Relaxed crystal structures

GeAs4Te7 (C2/m), relaxed in optB86b-vdW:
{"group": "C2/m", "cell": {"a": 13.784, "b": 4.08, "c": 12.917, "beta": 105.18}, "sites": [["Ge", "2a", 0, 0, 0], ["As", "4i", 0.3355, 0, 0.1426], ["As", "4i", 0.1286, 0, 0.4456], ["Te", "4i", 0.3436, 0, 0.9362], ["Te", "4i", 0.2638, 0, 0.6401], ["Te", "4i", 0.0265, 0, 0.7848], ["Te", "2d", 0, 0.5, 0.5]]}

GeAs4Te7 (P3m1), relaxed in optB86b-vdW:
{"group": "P3m1", "cell": {"a": 4.099, "c": 22.927}, "sites": [["As", "1a", 0, 0, 0], ["Te", "1c", "2/3", "1/3", 0.0706], ["Ge", "1b", "1/3", "2/3", 0.1642], ["Te", "1a", 0, 0, 0.2296], ["Te", "1c", "2/3", "1/3", 0.3528], ["As", "1b", "1/3", "2/3", 0.422], ["Te", "1a", 0, 0, 0.5027], ["As", "1c", "2/3", "1/3", 0.5819], ["Te", "1b", "1/3", "2/3", 0.6519], ["Te", "1a", 0, 0, 0.7708], ["As", "1c", "2/3", "1/3", 0.8402], ["Te", "1b", "1/3", "2/3", 0.9215]]}

GeAs4Te7 (P3m1), relaxed in optB86b-vdW:
{"group": "P3m1", "cell": {"a": 4.105, "c": 22.516}, "sites": [["Ge", "1a", 0, 0, 0], ["Te", "1c", "2/3", "1/3", 0.0777], ["As", "1b", "1/3", "2/3", 0.1614], ["Te", "1a", 0, 0, 0.2312], ["As", "1c", "2/3", "1/3", 0.3287], ["As", "1b", "1/3", "2/3", 0.3831], ["Te", "1a", 0, 0, 0.4783], ["Te", "1c", "2/3", "1/3", 0.5642], ["Te", "1b", "1/3", "2/3", 0.6509], ["Te", "1a", 0, 0, 0.7683], ["As", "1c", "2/3", "1/3", 0.8391], ["Te", "1b", "1/3", "2/3", 0.9215]]}
